Relaxed structures from a DFT study of the etch step (*Si)2(*SiH)SiH + H2O(g) → (*Si)(*SiH)SiH(OH) + *SiH (H2O breaking the Si-Si back bond) on Si(100)-(2×1), with one H on each dimer atom

They can include metastable forms and reference structures, such as a clean host or a free molecule. Learned potentials proposed many of the starting structures, and made any amorphous part.

A slab (H26OSi56), relaxed in r2SCAN+rVV10 with the first 32 atoms held:
83
Lattice="10.8715 0 0 0 10.8715 0 0 0 25" pbc="T T F"
H 0.806 0.806 6.005
H 6.239 0.804 6
H 1.912 1.912 6.005
H 7.35 1.914 6
H 3.524 3.524 6.005
H 8.957 3.522 6
H 4.63 4.63 6.005
H 10.068 4.632 6
H 0.804 6.239 6
H 6.242 6.242 6.005
H 7.348 7.348 6.005
H 1.914 7.35 6
H 3.522 8.957 6
H 8.959 8.959 6.005
H 4.632 10.068 6
H 10.066 10.066 6.005
Si 0 0 6.928
Si 5.436 0 6.928
Si 2.718 2.718 6.928
Si 8.154 2.718 6.928
Si 0 5.436 6.928
Si 5.436 5.436 6.928
Si 2.718 8.154 6.928
Si 8.154 8.154 6.928
Si 4.077 1.359 8.287
Si 9.513 1.359 8.287
Si 1.359 4.077 8.287
Si 6.795 4.077 8.287
Si 4.077 6.795 8.287
Si 9.513 6.795 8.287
Si 1.359 9.513 8.287
Si 6.795 9.513 8.287
Si 8.131 0.023 9.643
Si 5.458 2.695 9.643
Si 10.849 2.742 9.643
Si 8.177 5.413 9.644
Si 2.694 5.459 9.643
Si 0.023 8.13 9.643
Si 5.413 8.176 9.643
Si 2.741 10.848 9.643
Si 1.36 1.36 10.918
Si 4.075 4.076 10.917
Si 6.796 6.796 10.917
Si 9.512 9.511 10.917
Si 6.796 1.36 11.081
Si 9.518 4.082 11.084
Si 1.355 6.791 11.085
Si 4.075 9.51 11.083
Si 2.714 2.722 12.236
Si 5.434 5.437 12.23
Si 8.157 8.15 12.236
Si 0.002 10.87 12.23
Si 5.436 0 12.479
Si 8.157 2.721 12.479
Si 0 5.436 12.496
Si 2.714 8.15 12.484
Si 9.586 1.281 13.718
Si 4.004 1.435 13.718
Si 1.439 4.006 13.738
Si 6.717 4.15 13.718
Si 4.148 6.714 13.724
Si 9.441 6.875 13.737
Si 6.87 9.44 13.718
Si 1.278 9.584 13.724
Si 2.221 0.495 14.936
Si 0.519 2.193 14.926
Si 4.933 3.221 14.939
Si 7.629 5.955 14.926
Si 5.931 7.657 14.937
Si 8.657 10.369 14.939
Si 3.234 4.924 14.954
Si 10.36 8.669 14.954
H 2.592 0.125 16.335
H 0.144 2.541 16.336
H 5.32 2.839 16.33
H 7.978 5.58 16.336
H 5.562 8.028 16.335
H 8.275 10.755 16.331
H 2.882 5.294 16.355
O 0.053 5.487 16.443
H 10.729 8.317 16.354
H 0.198 4.562 16.67
H 9.998 5.642 16.659

A slab (H26OSi56), relaxed in r2SCAN+rVV10 with the first 32 atoms held:
83
Lattice="10.8715 0 0 0 10.8715 0 0 0 25" pbc="T T F"
H 0.806 0.806 6.005
H 6.239 0.804 6
H 1.912 1.912 6.005
H 7.35 1.914 6
H 3.524 3.524 6.005
H 8.957 3.522 6
H 4.63 4.63 6.005
H 10.068 4.632 6
H 0.804 6.239 6
H 6.242 6.242 6.005
H 7.348 7.348 6.005
H 1.914 7.35 6
H 3.522 8.957 6
H 8.959 8.959 6.005
H 4.632 10.068 6
H 10.066 10.066 6.005
Si 0 0 6.928
Si 5.436 0 6.928
Si 2.718 2.718 6.928
Si 8.154 2.718 6.928
Si 0 5.436 6.928
Si 5.436 5.436 6.928
Si 2.718 8.154 6.928
Si 8.154 8.154 6.928
Si 4.077 1.359 8.287
Si 9.513 1.359 8.287
Si 1.359 4.077 8.287
Si 6.795 4.077 8.287
Si 4.077 6.795 8.287
Si 9.513 6.795 8.287
Si 1.359 9.513 8.287
Si 6.795 9.513 8.287
Si 8.131 0.024 9.643
Si 5.459 2.696 9.642
Si 10.847 2.742 9.644
Si 8.175 5.413 9.644
Si 2.696 5.459 9.643
Si 0.025 8.129 9.642
Si 5.412 8.177 9.644
Si 2.74 10.847 9.644
Si 1.358 1.358 10.916
Si 4.078 4.078 10.92
Si 6.791 6.791 10.92
Si 9.514 9.515 10.912
Si 6.795 1.362 11.084
Si 9.509 4.076 11.084
Si 1.362 6.796 11.083
Si 4.077 9.511 11.085
Si 0.001 0 12.232
Si 2.717 2.718 12.229
Si 5.435 5.433 12.244
Si 8.155 8.155 12.225
Si 5.433 0.004 12.48
Si 8.15 2.72 12.491
Si 0.003 5.433 12.479
Si 2.72 8.151 12.491
Si 9.591 1.282 13.724
Si 4.003 1.44 13.721
Si 1.44 4.004 13.722
Si 6.71 4.148 13.741
Si 4.147 6.711 13.741
Si 9.443 6.873 13.713
Si 6.877 9.443 13.715
Si 1.283 9.59 13.726
Si 2.213 0.512 14.941
Si 0.509 2.215 14.94
Si 7.655 5.948 14.933
Si 5.953 7.652 14.93
Si 10.365 8.662 14.941
Si 8.662 10.365 14.941
Si 4.919 3.219 14.968
Si 3.217 4.922 14.969
H 2.588 0.134 16.336
H 0.127 2.59 16.334
H 5.3 2.794 16.344
H 2.791 5.303 16.344
H 8.066 5.588 16.327
H 5.591 8.06 16.325
H 10.735 8.282 16.337
H 8.278 10.741 16.335
O 5.359 5.376 17.53
H 5.379 6.339 17.548
H 6.268 5.119 17.714

A slab (H26OSi56), relaxed in r2SCAN+rVV10 with the first 32 atoms held:
83
Lattice="10.8715 0 0 0 10.8715 0 0 0 25" pbc="T T F"
H 0.806 0.806 6.005
H 6.239 0.804 6
H 1.912 1.912 6.005
H 7.35 1.914 6
H 3.524 3.524 6.005
H 8.957 3.522 6
H 4.63 4.63 6.005
H 10.068 4.632 6
H 0.804 6.239 6
H 6.242 6.242 6.005
H 7.348 7.348 6.005
H 1.914 7.35 6
H 3.522 8.957 6
H 8.959 8.959 6.005
H 4.632 10.068 6
H 10.066 10.066 6.005
Si 0 0 6.928
Si 5.436 0 6.928
Si 2.718 2.718 6.928
Si 8.154 2.718 6.928
Si 0 5.436 6.928
Si 5.436 5.436 6.928
Si 2.718 8.154 6.928
Si 8.154 8.154 6.928
Si 4.077 1.359 8.287
Si 9.513 1.359 8.287
Si 1.359 4.077 8.287
Si 6.795 4.077 8.287
Si 4.077 6.795 8.287
Si 9.513 6.795 8.287
Si 1.359 9.513 8.287
Si 6.795 9.513 8.287
Si 8.13 0.023 9.642
Si 5.458 2.696 9.644
Si 10.848 2.741 9.643
Si 8.175 5.413 9.644
Si 2.696 5.459 9.643
Si 0.025 8.13 9.643
Si 5.412 8.176 9.644
Si 2.741 10.846 9.643
Si 1.359 1.358 10.915
Si 4.08 4.081 10.919
Si 6.79 6.792 10.919
Si 9.514 9.513 10.915
Si 6.794 1.358 11.082
Si 9.513 4.078 11.082
Si 1.364 6.798 11.085
Si 4.073 9.507 11.086
Si 0.001 -0.001 12.233
Si 2.718 2.718 12.227
Si 5.426 5.446 12.244
Si 8.153 8.154 12.227
Si 8.15 2.721 12.481
Si 0.005 5.437 12.48
Si 2.723 8.149 12.499
Si 5.435 10.866 12.48
Si 9.585 1.285 13.718
Si 4.005 1.437 13.716
Si 1.442 4.003 13.72
Si 6.717 4.155 13.722
Si 9.435 6.867 13.716
Si 6.868 9.429 13.721
Si 1.283 9.587 13.729
Si 4.152 6.722 13.758
Si 2.201 0.525 14.924
Si 0.498 2.223 14.936
Si 4.931 3.221 14.942
Si 7.651 5.941 14.941
Si 10.347 8.67 14.927
Si 8.649 10.372 14.936
Si 3.227 4.92 14.955
Si 5.952 7.645 14.959
H 2.58 0.168 16.331
H 0.129 2.593 16.334
H 5.311 2.832 16.333
H 8.042 5.559 16.331
H 10.701 8.29 16.333
H 8.279 10.742 16.334
H 2.837 5.256 16.354
H 5.618 8.034 16.358
O 2.795 8.082 16.411
H 1.883 7.842 16.605
H 2.824 9.033 16.57

A slab (H26OSi56), relaxed in r2SCAN+rVV10 with the first 32 atoms held:
83
Lattice="10.8715 0 0 0 10.8715 0 0 0 25" pbc="T T F"
H 0.806 0.806 6.005
H 6.239 0.804 6
H 1.912 1.912 6.005
H 7.35 1.914 6
H 3.524 3.524 6.005
H 8.957 3.522 6
H 4.63 4.63 6.005
H 10.068 4.632 6
H 0.804 6.239 6
H 6.242 6.242 6.005
H 7.348 7.348 6.005
H 1.914 7.35 6
H 3.522 8.957 6
H 8.959 8.959 6.005
H 4.632 10.068 6
H 10.066 10.066 6.005
Si 0 0 6.928
Si 5.436 0 6.928
Si 2.718 2.718 6.928
Si 8.154 2.718 6.928
Si 0 5.436 6.928
Si 5.436 5.436 6.928
Si 2.718 8.154 6.928
Si 8.154 8.154 6.928
Si 4.077 1.359 8.287
Si 9.513 1.359 8.287
Si 1.359 4.077 8.287
Si 6.795 4.077 8.287
Si 4.077 6.795 8.287
Si 9.513 6.795 8.287
Si 1.359 9.513 8.287
Si 6.795 9.513 8.287
Si 8.13 0.026 9.641
Si 5.458 2.703 9.644
Si 10.856 2.735 9.635
Si 8.146 5.427 9.631
Si 2.698 5.462 9.644
Si 0.036 8.13 9.642
Si 5.41 8.174 9.654
Si 2.749 10.831 9.655
Si 1.375 1.358 10.918
Si 4.092 4.099 10.925
Si 6.774 6.79 10.946
Si 9.526 9.518 10.901
Si 9.475 4.069 11.021
Si 6.787 1.361 11.079
Si 1.371 6.795 11.092
Si 4.072 9.482 11.123
Si 2.741 2.731 12.224
Si 8.16 8.173 12.212
Si 0.021 10.863 12.228
Si 5.428 5.429 12.3
Si 10.792 5.445 12.393
Si 5.425 0.017 12.489
Si 8.17 2.715 12.461
Si 2.735 8.099 12.567
Si 1.294 3.964 13.579
Si 9.601 1.279 13.704
Si 4.006 1.474 13.745
Si 6.775 4.144 13.734
Si 9.444 6.893 13.698
Si 6.912 9.487 13.695
Si 1.3 9.594 13.739
Si 4.208 6.692 13.874
H 2.151 4.898 14.359
Si 0.494 2.214 14.928
Si 7.687 5.968 14.937
Si 6.031 7.721 14.929
Si 10.375 8.668 14.94
Si 8.684 10.381 14.936
Si 2.214 0.53 14.951
Si 5.106 3.117 15.03
Si 4.01 5.132 15.718
H 5.687 2.498 16.261
H 0.115 2.653 16.305
H 1.875 4.711 16.33
H 8.085 5.6 16.328
H 5.692 8.116 16.328
H 10.737 8.27 16.332
H 8.292 10.763 16.324
H 2.577 0.17 16.353
O 2.69 5.053 16.705
H 5.028 5.656 16.675

A slab (H26OSi56), relaxed in r2SCAN+rVV10 with the first 32 atoms held:
83
Lattice="10.8715 0 0 0 10.8715 0 0 0 25" pbc="T T F"
H 0.806 0.806 6.005
H 6.239 0.804 6
H 1.912 1.912 6.005
H 7.35 1.914 6
H 3.524 3.524 6.005
H 8.957 3.522 6
H 4.63 4.63 6.005
H 10.068 4.632 6
H 0.804 6.239 6
H 6.242 6.242 6.005
H 7.348 7.348 6.005
H 1.914 7.35 6
H 3.522 8.957 6
H 8.959 8.959 6.005
H 4.632 10.068 6
H 10.066 10.066 6.005
Si 0 0 6.928
Si 5.436 0 6.928
Si 2.718 2.718 6.928
Si 8.154 2.718 6.928
Si 0 5.436 6.928
Si 5.436 5.436 6.928
Si 2.718 8.154 6.928
Si 8.154 8.154 6.928
Si 4.077 1.359 8.287
Si 9.513 1.359 8.287
Si 1.359 4.077 8.287
Si 6.795 4.077 8.287
Si 4.077 6.795 8.287
Si 9.513 6.795 8.287
Si 1.359 9.513 8.287
Si 6.795 9.513 8.287
Si 8.13 0.026 9.642
Si 5.458 2.703 9.645
Si 10.855 2.735 9.635
Si 8.149 5.425 9.632
Si 2.698 5.462 9.645
Si 0.036 8.13 9.642
Si 5.41 8.174 9.653
Si 2.749 10.831 9.653
Si 1.373 1.356 10.914
Si 4.088 4.096 10.926
Si 6.776 6.791 10.945
Si 9.526 9.517 10.902
Si 9.478 4.071 11.027
Si 6.789 1.362 11.08
Si 1.369 6.793 11.092
Si 4.073 9.485 11.119
Si 2.729 2.731 12.221
Si 8.161 8.171 12.214
Si 0.019 10.865 12.227
Si 5.428 5.428 12.295
Si 10.802 5.44 12.403
Si 5.426 0.018 12.488
Si 8.173 2.713 12.464
Si 2.731 8.106 12.56
Si 1.308 3.97 13.599
Si 9.613 1.288 13.709
Si 3.999 1.471 13.736
Si 6.774 4.146 13.733
Si 9.447 6.891 13.699
Si 6.915 9.491 13.695
Si 1.299 9.598 13.739
Si 4.212 6.707 13.859
H 2.199 4.903 14.333
Si 0.499 2.23 14.945
Si 7.686 5.968 14.938
Si 6.033 7.724 14.928
Si 10.375 8.669 14.938
Si 8.689 10.387 14.932
Si 2.209 0.534 14.952
Si 5.09 3.123 15.015
Si 3.973 5.131 15.666
H 2.585 0.165 16.349
H 5.65 2.526 16.268
H 0.101 2.64 16.322
H 8.078 5.601 16.331
H 5.687 8.115 16.326
H 10.736 8.275 16.332
H 8.295 10.763 16.323
O 2.573 5.011 16.557
H 4.98 5.645 16.657
H 2.687 5.265 17.477

A slab (H26OSi56), relaxed in r2SCAN+rVV10 with the first 32 atoms held:
83
Lattice="10.8715 0 0 0 10.8715 0 0 0 25" pbc="T T F"
H 0.806 0.806 6.005
H 6.239 0.804 6
H 1.912 1.912 6.005
H 7.35 1.914 6
H 3.524 3.524 6.005
H 8.957 3.522 6
H 4.63 4.63 6.005
H 10.068 4.632 6
H 0.804 6.239 6
H 6.242 6.242 6.005
H 7.348 7.348 6.005
H 1.914 7.35 6
H 3.522 8.957 6
H 8.959 8.959 6.005
H 4.632 10.068 6
H 10.066 10.066 6.005
Si 0 0 6.928
Si 5.436 0 6.928
Si 2.718 2.718 6.928
Si 8.154 2.718 6.928
Si 0 5.436 6.928
Si 5.436 5.436 6.928
Si 2.718 8.154 6.928
Si 8.154 8.154 6.928
Si 4.077 1.359 8.287
Si 9.513 1.359 8.287
Si 1.359 4.077 8.287
Si 6.795 4.077 8.287
Si 4.077 6.795 8.287
Si 9.513 6.795 8.287
Si 1.359 9.513 8.287
Si 6.795 9.513 8.287
Si 2.728 0.006 9.632
Si 8.128 0.024 9.642
Si 5.45 2.695 9.645
Si 2.692 5.456 9.645
Si 0.024 8.118 9.642
Si 5.418 8.17 9.635
Si 10.851 2.743 9.654
Si 8.195 5.404 9.652
Si 1.363 1.379 10.945
Si 4.058 4.067 10.926
Si 6.8 6.782 10.912
Si 9.508 9.5 10.903
Si 4.082 9.547 11.027
Si 6.791 1.365 11.08
Si 9.54 4.08 11.12
Si 1.36 6.785 11.093
Si 5.425 5.426 12.218
Si 8.16 8.135 12.228
Si 10.854 10.866 12.215
Si 2.726 2.727 12.296
Si 2.713 8.224 12.403
Si 8.135 2.728 12.488
Si 5.439 10.852 12.465
Si 0.047 5.422 12.56
Si 4.183 6.843 13.596
Si 9.534 1.239 13.696
Si 4.007 1.379 13.734
Si 6.681 4.156 13.736
Si 9.426 6.854 13.739
Si 6.864 9.411 13.71
Si 1.262 9.578 13.7
Si 1.446 3.942 13.861
H 3.249 5.941 14.316
Si 2.185 0.468 14.939
Si 0.429 2.12 14.929
Si 5.921 7.652 14.947
Si 10.355 8.65 14.938
Si 8.636 10.336 14.933
Si 5.028 3.063 15.015
Si 7.618 5.944 14.953
Si 3.023 4.187 15.668
H 2.553 0.075 16.332
H 0.038 2.466 16.328
H 5.628 2.505 16.268
H 7.988 5.567 16.35
H 5.511 8.052 16.323
H 10.748 8.289 16.332
H 8.261 10.73 16.324
O 3.158 5.592 16.549
H 2.504 3.193 16.669
H 2.867 5.5 17.459

A slab (H26OSi56), relaxed in r2SCAN+rVV10 with the first 32 atoms held:
83
Lattice="10.8715 0 0 0 10.8715 0 0 0 25" pbc="T T F"
H 0.806 0.806 6.006
H 6.239 0.804 6
H 1.912 1.912 6.006
H 7.35 1.914 6
H 3.524 3.524 6.006
H 8.957 3.522 6
H 4.63 4.63 6.006
H 10.068 4.632 6
H 0.804 6.239 6
H 6.242 6.242 6.006
H 7.348 7.348 6.006
H 1.914 7.35 6
H 3.522 8.957 6
H 8.959 8.959 6.006
H 4.632 10.068 6
H 10.066 10.066 6.006
Si 0 0 6.928
Si 5.436 0 6.928
Si 2.718 2.718 6.928
Si 8.154 2.718 6.928
Si 0 5.436 6.928
Si 5.436 5.436 6.928
Si 2.718 8.154 6.928
Si 8.154 8.154 6.928
Si 4.077 1.359 8.287
Si 9.513 1.359 8.287
Si 1.359 4.077 8.287
Si 6.795 4.077 8.287
Si 4.077 6.795 8.287
Si 9.513 6.795 8.287
Si 1.359 9.513 8.287
Si 6.795 9.513 8.287
Si 2.727 0.008 9.631
Si 8.128 0.024 9.641
Si 5.451 2.695 9.645
Si 2.692 5.456 9.645
Si 0.025 8.118 9.642
Si 5.419 8.169 9.635
Si 10.851 2.744 9.654
Si 8.195 5.405 9.655
Si 1.363 1.38 10.946
Si 4.054 4.062 10.925
Si 6.796 6.779 10.917
Si 9.508 9.499 10.901
Si 4.084 9.551 11.021
Si 6.793 1.367 11.08
Si 9.543 4.081 11.123
Si 1.359 6.783 11.093
Si 5.423 5.413 12.223
Si 8.163 8.133 12.228
Si 10.852 10.866 12.212
Si 2.725 2.726 12.3
Si 2.709 8.233 12.393
Si 8.136 2.728 12.489
Si 5.439 10.855 12.461
Si 0.054 5.419 12.566
Si 4.19 6.859 13.578
Si 9.539 1.242 13.695
Si 4.009 1.379 13.734
Si 6.68 4.148 13.744
Si 9.431 6.854 13.739
Si 6.875 9.425 13.704
Si 1.26 9.581 13.697
Si 1.461 3.946 13.873
H 3.256 6 14.357
Si 2.186 0.467 14.937
Si 0.433 2.123 14.929
Si 5.94 7.659 14.927
Si 10.357 8.65 14.939
Si 8.644 10.342 14.936
Si 5.036 3.048 15.029
Si 7.624 5.939 14.951
Si 3.023 4.144 15.717
H 2.554 0.069 16.328
H 0.037 2.462 16.328
H 5.655 2.468 16.261
H 3.449 6.279 16.336
H 5.502 8.038 16.305
H 10.755 8.288 16.331
H 8.262 10.733 16.325
H 7.984 5.575 16.352
H 2.497 3.125 16.673
O 3.101 5.463 16.705
